Relaxed surfaces of Ca2AuC6 (P-3m1)

Miller indices refer to the conventional cell with roughly a = 4.3 Å, c = 8.1 Å. A slab's termination, or an adsorbate's site, needn't be the most stable one. Unless it was free, the lattice is the bulk crystal's, which may come from another functional.

A (0001) slab (2 Au, 12 C and 4 Ca atoms), relaxed in r2SCAN with the first 8 atoms held:
18
Lattice="4.3096 0 0 -2.1548 3.7323 0 0 0 28.5215" pbc="T T F"
C 1.437 0 13.082
C 2.872 0 13.082
C -0.719 1.245 13.082
C 0.719 1.245 13.082
C -1.436 2.488 13.082
C 1.436 2.488 13.082
Ca 0 2.488 15.44
Au 0 0 17.047
Ca 0 2.488 7.593
Au 0 0 9.102
Ca 2.155 1.244 10.735
Ca 2.155 1.244 18.627
C 1.437 0.001 21.058
C 2.872 0.001 21.058
C 0.72 1.244 21.058
C 3.59 1.244 21.058
C 1.437 2.487 21.058
C 2.873 2.487 21.058

A (11-23) slab (7 Au, 42 C and 14 Ca atoms), relaxed in r2SCAN:
63
Lattice="7.4645 0 0 3.7323 10.2308 0 0 0 27.0717" pbc="T T F"
Ca 1.617 0.436 7.728
Au 7.624 3.046 8.507
C 6.242 8.706 8.545
C 8.713 8.812 8.671
C 3.754 8.877 8.708
C 4.987 8.179 8.988
C 7.486 8.155 8.98
C 9.961 8.241 9.067
Ca 6.004 0.635 9.217
Ca 5.035 4.361 9.504
C 4.982 7.064 9.932
C 7.482 7.054 9.925
C 9.959 7.072 9.942
Au 3.433 1.905 9.96
C 8.72 6.565 10.44
C 3.735 6.578 10.462
C 6.233 6.584 10.455
Ca 6.172 9.399 10.972
Ca 1.116 2.938 11.25
C 3.735 5.637 11.549
C 8.716 5.64 11.546
C 6.225 5.655 11.557
Au 7.342 0.398 11.969
C 2.491 5.191 12.102
C 4.98 5.203 12.116
C 7.469 5.202 12.109
Ca 9.934 7.961 12.5
Ca 4.829 1.666 12.822
C 2.489 4.307 13.246
C 4.976 4.328 13.254
C 7.466 4.319 13.252
Au 7.465 9.219 13.536
C 3.731 3.889 13.819
C 6.22 3.88 13.817
C 8.708 3.901 13.826
Ca 6.367 6.542 14.25
Ca 1.263 0.247 14.572
C 1.242 3.016 14.97
C 3.727 3.006 14.963
C 6.216 3.005 14.956
Au 3.854 7.81 15.103
C 2.481 2.568 15.526
C 4.971 2.553 15.515
C 7.461 2.571 15.523
Ca 2.616 5.27 15.822
Ca 8.757 9.04 16.099
C 2.477 1.643 16.632
C 4.964 1.623 16.617
C 7.462 1.63 16.61
C 1.238 1.136 17.13
C 6.215 1.143 17.139
C 3.715 1.154 17.147
Au 7.764 6.303 17.111
Ca 6.162 3.847 17.568
Ca 5.193 7.573 17.855
C 4.968 10.198 18.004
C 6.21 0.029 18.084
C 3.711 0.053 18.092
C 3.71 9.562 18.363
C 6.216 9.627 18.401
C 8.687 9.732 18.527
Au 3.573 5.161 18.565
Ca 9.579 7.771 19.344

A (01-13) slab (10 Au, 60 C and 20 Ca atoms), relaxed in r2SCAN with the first 32 atoms held:
90
Lattice="8.6193 0 0 -2.1548 13.7203 0 0 0 25.8053" pbc="T T F"
C 0.719 1.016 11.465
C 3.591 1.016 11.465
C 5.028 1.016 11.465
C 7.901 1.016 11.465
Ca 0 5.424 11.697
Ca 4.31 5.424 11.697
Au 0 8.383 11.824
Au 4.31 8.383 11.824
Ca 0 11.342 11.951
Ca 4.31 11.342 11.951
C 1.436 2.03 12.183
C 2.873 2.03 12.183
C 5.746 2.03 12.183
C 7.183 2.03 12.183
C 0.718 3.046 12.903
C 3.592 3.046 12.903
C 5.027 3.046 12.903
C 7.902 3.046 12.903
C 1.436 4.062 13.622
C 2.873 4.062 13.622
C 5.746 4.062 13.622
C 7.183 4.062 13.622
Ca 2.155 8.47 13.855
Ca 6.464 8.47 13.855
Au 2.155 11.429 13.981
Au 6.464 11.429 13.981
Ca 0 0.668 14.108
Ca 4.31 0.668 14.108
C -0.719 5.076 14.34
C 0.719 5.076 14.34
C 3.591 5.076 14.34
C 5.028 5.076 14.34
Ca -0.001 7.211 7.705
Ca 4.309 7.224 7.676
C 3.615 9.457 8.242
C 5.004 9.457 8.243
C -0.694 9.448 8.266
C 0.695 9.448 8.264
C -1.43 10.623 8.649
C 1.43 10.623 8.649
C 2.879 10.627 8.642
C 5.74 10.627 8.642
Au 0.001 4.257 8.895
C -0.722 11.709 9.263
C 0.722 11.708 9.263
C 3.588 11.711 9.26
C 5.032 11.711 9.259
Au 2.383 5.525 9.356
Au 6.236 5.524 9.351
Ca 2.17 2.492 9.682
Ca 6.451 2.491 9.682
Ca 2.167 8.4 9.929
Ca 6.451 8.402 9.929
C -1.439 12.745 9.953
C 1.438 12.745 9.954
C 2.871 12.745 9.954
C 5.749 12.745 9.953
C 1.435 0.026 10.692
C 2.874 0.024 10.694
C 5.745 0.024 10.695
C 7.184 0.025 10.693
C 1.436 6.068 15.111
C 2.874 6.066 15.113
C 5.745 6.066 15.112
C 7.184 6.068 15.11
C -0.716 7.067 15.851
C 0.716 7.067 15.851
C 3.594 7.067 15.852
C 5.025 7.067 15.852
Ca -0.012 11.412 15.876
Ca 4.323 11.41 15.876
Ca 2.14 3.6 16.123
Ca 6.478 3.6 16.123
Au 1.927 0.567 16.449
Au 6.693 0.567 16.454
C 1.433 8.104 16.542
C 2.877 8.103 16.542
C 5.742 8.101 16.546
C 7.186 8.101 16.546
Au 4.309 1.834 16.91
C -0.725 9.185 17.163
C 0.725 9.189 17.156
C 3.585 9.189 17.156
C 5.034 9.185 17.163
C 1.46 10.364 17.541
C 2.849 10.364 17.54
C -1.46 10.355 17.563
C 5.77 10.355 17.562
Ca 2.155 12.601 18.1
Ca 6.465 12.587 18.13

A (20-23) slab (7 Au, 42 C and 14 Ca atoms), relaxed in r2SCAN with the first 22 atoms held:
63
Lattice="4.3096 0 0 2.1548 19.4136 0 0 0 25.6019" pbc="T T F"
C 0.719 5.76 10.814
C 3.591 5.76 10.814
C 3.592 15.108 11.321
C 5.027 15.108 11.321
C 1.436 5.043 11.829
C 2.873 5.043 11.829
Ca 2.155 11.747 11.994
Au 4.31 9.717 12.083
Ca 2.155 7.687 12.173
C 2.873 14.391 12.338
C 5.746 14.391 12.338
C 0.718 4.325 12.846
C 3.592 4.325 12.846
C 3.591 13.674 13.353
C 5.028 13.674 13.353
Ca 2.155 0.964 13.518
Au 2.155 18.347 13.608
Ca 4.31 16.317 13.697
C 1.436 3.608 13.862
C 2.873 3.608 13.862
C 2.872 12.956 14.37
C 5.747 12.956 14.37
Ca 4.31 18.936 7.294
C 1.487 8.254 8.141
C 2.823 8.254 8.141
C 2.859 17.293 8.274
C 5.76 17.293 8.274
Au 4.31 1.217 8.467
Ca 4.31 14.154 8.811
C 3.593 7.299 8.867
C 5.026 7.299 8.867
Ca 4.31 10.049 8.925
Au 2.155 12.222 9.088
C 3.579 16.582 9.301
C 5.041 16.582 9.301
C 1.439 6.483 9.802
C 2.871 6.483 9.802
C 2.874 15.844 10.318
C 5.745 15.844 10.318
Au 2.155 1.192 10.413
Ca 4.31 3.188 10.533
Ca 2.155 18.506 10.601
C 0.717 2.888 14.876
C 3.592 2.888 14.876
Ca 4.31 9.484 14.946
Au 2.155 7.441 15.149
Ca 4.31 5.503 15.264
C 3.589 12.193 15.364
C 5.03 12.193 15.364
C 1.438 2.16 15.885
C 2.872 2.16 15.885
C 1.425 11.401 16.342
C 2.885 11.401 16.342
Au 4.31 15.807 16.606
C 0.719 1.336 16.812
C 3.591 1.336 16.812
Ca 2.155 13.886 16.842
Ca 2.155 17.973 16.784
C 3.608 10.515 17.229
C 5.011 10.515 17.229
C 1.484 0.37 17.527
C 2.825 0.37 17.527
Ca 2.155 8.71 17.895

A (01-12) slab (8 Au, 48 C and 16 Ca atoms), relaxed in r2SCAN:
72
Lattice="8.6193 0 0 0 10.8903 0 0 0 25.8904" pbc="T T F"
Ca 6.464 9.732 7.967
Ca 2.155 8.152 8.106
C 1.462 10.408 8.244
C 2.847 10.408 8.244
C 0.709 0.685 8.621
C 3.601 0.685 8.621
C 5.028 0.68 8.591
C 7.9 0.68 8.591
Au 6.464 6.8 8.912
C 5.723 1.646 9.343
C 7.206 1.646 9.343
C 1.439 1.69 9.346
C 2.87 1.69 9.346
Ca 0.055 5.045 9.555
Ca 4.255 5.045 9.555
Au 0.026 7.972 10.141
Au 4.284 7.972 10.141
C 0.717 2.558 10.233
C 3.592 2.558 10.233
C 5.03 2.552 10.224
C 7.899 2.552 10.224
Ca 0.05 10.811 10.959
Ca 4.26 10.811 10.959
C 1.436 3.409 11.137
C 2.873 3.409 11.137
C 5.748 3.41 11.133
C 7.181 3.41 11.133
C 0.715 4.26 12.048
C 3.595 4.26 12.048
C 5.026 4.258 12.045
C 7.903 4.258 12.045
Ca 6.464 7.604 12.129
Ca 2.155 7.666 12.187
C 1.437 5.12 12.946
C 2.873 5.12 12.946
C 5.746 5.113 12.944
C 7.183 5.113 12.944
Au 6.464 10.515 12.881
Au 2.155 10.608 13.009
Ca 6.464 2.567 13.703
Ca 2.155 2.629 13.761
C 0.716 5.975 13.846
C 3.593 5.975 13.846
C 5.024 5.973 13.843
C 7.905 5.973 13.843
C 1.438 6.822 14.757
C 2.871 6.822 14.757
C 5.746 6.824 14.753
C 7.183 6.824 14.753
Ca 4.359 10.312 14.931
Ca 8.569 10.312 14.931
Au 4.336 2.26 15.75
Au 8.593 2.26 15.75
C 0.721 7.681 15.666
C 3.589 7.681 15.666
C 5.027 7.675 15.657
C 7.902 7.675 15.657
Ca 4.365 5.188 16.335
Ca 8.564 5.188 16.335
C 5.749 8.543 16.545
C 7.18 8.543 16.545
C 1.413 8.587 16.547
C 2.896 8.587 16.547
Au 2.155 3.432 16.978
C 5.018 9.548 17.27
C 7.911 9.548 17.27
C 0.719 9.553 17.299
C 3.591 9.553 17.299
C 5.772 10.715 17.646
C 7.157 10.715 17.646
Ca 6.464 2.081 17.784
Ca 2.155 0.501 17.924

A (10-12) slab (8 Au, 48 C and 16 Ca atoms), relaxed in r2SCAN with the first 32 atoms held:
72
Lattice="8.6193 0 0 0 10.8903 0 0 0 25.8904" pbc="T T F"
Ca 0 9.196 10.938
Ca 4.31 9.196 10.938
Au 2.155 0.329 11.134
Au 6.464 0.329 11.134
C 1.437 5.774 11.134
C 2.872 5.774 11.134
C 5.747 5.774 11.134
C 7.182 5.774 11.134
Ca 0 2.352 11.33
Ca 4.31 2.352 11.33
C 0.719 4.921 12.04
C 3.591 4.921 12.04
C 5.028 4.921 12.04
C 7.901 4.921 12.04
C 1.436 4.069 12.945
C 2.873 4.069 12.945
C 5.746 4.069 12.945
C 7.183 4.069 12.945
Ca 2.155 6.638 13.656
Ca 6.464 6.638 13.656
C 0.718 3.216 13.852
C 3.592 3.216 13.852
C 5.027 3.216 13.852
C 7.902 3.216 13.852
Au 0 8.661 13.852
Au 4.31 8.661 13.852
Ca 2.155 10.684 14.047
Ca 6.464 10.684 14.047
C 1.436 2.363 14.758
C 2.873 2.363 14.758
C 5.746 2.363 14.758
C 7.183 2.363 14.758
Ca 6.464 10.434 8.09
Ca 2.155 1.011 8.202
C 1.459 9.637 8.212
C 2.851 9.637 8.212
Au 4.623 2.877 8.473
Au 8.306 2.877 8.473
C 5.031 8.488 8.543
C 7.898 8.488 8.543
Ca 6.464 5.083 8.618
C 0.702 8.467 8.566
C 3.608 8.467 8.566
Ca 2.155 4.74 8.816
C 1.439 7.452 9.297
C 2.87 7.452 9.297
C 5.724 7.529 9.329
C 7.205 7.529 9.329
C 0.717 6.594 10.205
C 3.592 6.594 10.205
C 5.03 6.615 10.212
C 7.899 6.615 10.212
C 0.721 1.493 15.656
C 3.589 1.493 15.656
C 5.023 1.502 15.652
C 7.906 1.502 15.652
Ca 4.382 3.987 16.302
Ca 8.547 3.987 16.302
C 1.424 0.508 16.446
C 2.885 0.508 16.446
C 5.753 0.59 16.489
C 7.175 0.59 16.489
Au 2.155 5.744 16.467
Au 6.464 6.028 16.573
Ca 0.337 7.975 16.978
Ca 3.973 7.975 16.978
C 0.711 10.325 16.997
C 3.599 10.325 16.997
C 5.004 10.393 17.065
C 7.925 10.393 17.065
C 5.803 9.296 17.571
C 7.126 9.296 17.571

A (10-11) slab (8 Au, 48 C and 16 Ca atoms), relaxed in r2SCAN with the first 22 atoms held:
72
Lattice="4.3096 0 0 0 17.5282 0 0 0 28.5276" pbc="T T F"
C 0.718 5.585 12.575
C 3.592 5.585 12.575
C 1.437 14.349 12.575
C 2.872 14.349 12.575
C 1.436 5.055 13.702
C 2.873 5.055 13.702
C 0.719 13.819 13.702
C 3.591 13.819 13.702
Ca 2.155 2.392 13.823
Ca 0 11.156 13.823
Au 0 0.409 14.264
Au 2.155 9.173 14.264
Ca 0 7.189 14.705
Ca 2.155 15.953 14.705
C 0.719 4.526 14.826
C 3.591 4.526 14.826
C 1.436 13.29 14.826
C 2.873 13.29 14.826
C 1.437 3.996 15.952
C 2.872 3.996 15.952
C 0.718 12.76 15.952
C 3.592 12.76 15.952
Au 0 3.862 7.293
Ca 2.155 1.885 7.907
Ca 0 10.562 7.953
C 0.693 8.488 8.718
C 3.617 8.488 8.718
C 1.467 17.304 8.75
C 2.842 17.304 8.75
C 1.433 7.459 9.362
C 2.876 7.459 9.362
C 0.72 16.267 9.377
C 3.59 16.267 9.377
Ca 0 4.254 10.198
Ca 2.155 13.065 10.211
C 0.719 6.779 10.408
C 3.59 6.779 10.408
C 1.436 15.577 10.422
C 2.874 15.577 10.422
Au 2.155 2.434 10.894
Au 0 11.255 10.854
Ca 2.155 9.258 11.003
Ca 0 0.43 11.097
C 1.44 6.168 11.489
C 2.87 6.168 11.489
C 0.714 14.957 11.499
C 3.595 14.957 11.499
C 0.715 3.414 17.038
C 3.594 3.414 17.038
C 1.441 12.153 17.029
C 2.869 12.153 17.029
Ca 2.155 9.151 17.43
Ca 0 0.323 17.525
Au 0 7.148 17.634
Au 2.155 15.855 17.674
C 1.436 2.803 18.119
C 2.874 2.803 18.119
C 0.719 11.532 18.106
C 3.59 11.532 18.106
Ca 2.155 5.327 18.33
Ca 0 14.044 18.317
C 0.721 2.122 19.166
C 3.588 2.122 19.166
C 1.435 10.842 19.15
C 2.875 10.842 19.15
C 1.462 1.094 19.81
C 2.847 1.094 19.81
C 0.688 9.805 19.777
C 3.622 9.805 19.777
Ca 0 7.697 20.62
Ca 2.155 16.548 20.575
Au 2.155 5.72 21.234

A (10-11) slab (12 Au, 72 C and 24 Ca atoms), relaxed in r2SCAN with the first 22 atoms held:
108
Lattice="4.3096 0 0 0 17.5282 0 0 0 35.2814" pbc="T T F"
C 1.437 3.996 15.952
C 2.872 3.996 15.952
C 0.718 12.76 15.952
C 3.592 12.76 15.952
C 0.719 3.466 17.078
C 3.591 3.466 17.078
C 1.436 12.23 17.078
C 2.873 12.23 17.078
Ca 0 0.803 17.199
Ca 2.155 9.567 17.199
Au 0 7.583 17.641
Au 2.155 16.347 17.641
Ca 2.155 5.599 18.082
Ca 0 14.364 18.082
C 1.436 2.937 18.203
C 2.873 2.937 18.203
C 0.719 11.701 18.203
C 3.591 11.701 18.203
C 0.718 2.407 19.329
C 3.592 2.407 19.329
C 1.437 11.171 19.329
C 2.872 11.171 19.329
Au 0 3.892 7.3
Ca 2.155 1.913 7.915
Ca 0 10.578 7.94
C 0.693 8.509 8.732
C 3.617 8.509 8.732
C 1.468 17.33 8.745
C 2.842 17.33 8.745
C 1.434 7.477 9.379
C 2.876 7.477 9.379
C 0.72 16.3 9.388
C 3.59 16.3 9.388
Ca 0 4.288 10.199
Ca 2.155 13.158 10.192
C 0.72 6.803 10.43
C 3.59 6.803 10.43
C 1.435 15.639 10.452
C 2.875 15.639 10.452
Au 0 11.351 10.812
Au 2.155 2.481 10.906
Ca 2.155 9.37 10.893
Ca 0 0.491 11.062
C 1.44 6.188 11.508
C 2.87 6.188 11.508
C 0.714 15.026 11.535
C 3.595 15.026 11.535
C 0.717 5.61 12.598
C 3.593 5.61 12.598
C 1.438 14.418 12.612
C 2.871 14.418 12.612
C 1.437 5.075 13.718
C 2.872 5.075 13.718
C 0.718 13.86 13.723
C 3.592 13.86 13.723
Ca 0 11.222 13.778
Ca 2.155 2.437 13.854
Au 2.155 9.227 14.122
Au 0 0.462 14.183
Ca 0 7.235 14.701
Ca 2.155 16.01 14.712
C 0.718 4.537 14.836
C 3.591 4.537 14.836
C 1.435 13.304 14.834
C 2.874 13.304 14.834
C 1.437 1.865 20.446
C 2.873 1.865 20.446
C 0.719 10.626 20.447
C 3.59 10.626 20.447
Ca 0 7.92 20.57
Ca 2.155 16.695 20.581
Au 2.155 5.94 21.099
Au 0 14.704 21.16
Ca 0 3.965 21.427
Ca 2.155 12.709 21.504
C 0.718 1.328 21.564
C 3.592 1.328 21.564
C 1.437 10.071 21.559
C 2.873 10.071 21.559
C 1.438 0.793 22.684
C 2.871 0.793 22.684
C 0.717 9.513 22.67
C 3.593 9.513 22.67
C 1.441 8.904 23.747
C 2.869 8.904 23.747
C 0.715 0.215 23.774
C 3.595 0.215 23.774
Ca 2.155 5.911 24.22
Au 0 3.922 24.375
Ca 0 14.56 24.388
Au 2.155 12.579 24.47
C 0.72 8.292 24.829
C 3.589 8.292 24.829
C 1.435 17.128 24.852
C 2.875 17.128 24.852
Ca 2.155 2.115 25.083
Ca 0 10.773 25.09
C 1.435 7.63 25.894
C 2.875 7.63 25.894
C 0.721 16.454 25.903
C 3.588 16.454 25.903
C 0.687 6.601 26.537
C 3.622 6.601 26.537
C 1.462 15.422 26.55
C 2.848 15.422 26.55
Ca 2.155 13.353 27.341
Ca 0 4.489 27.367
Au 2.155 2.511 27.981
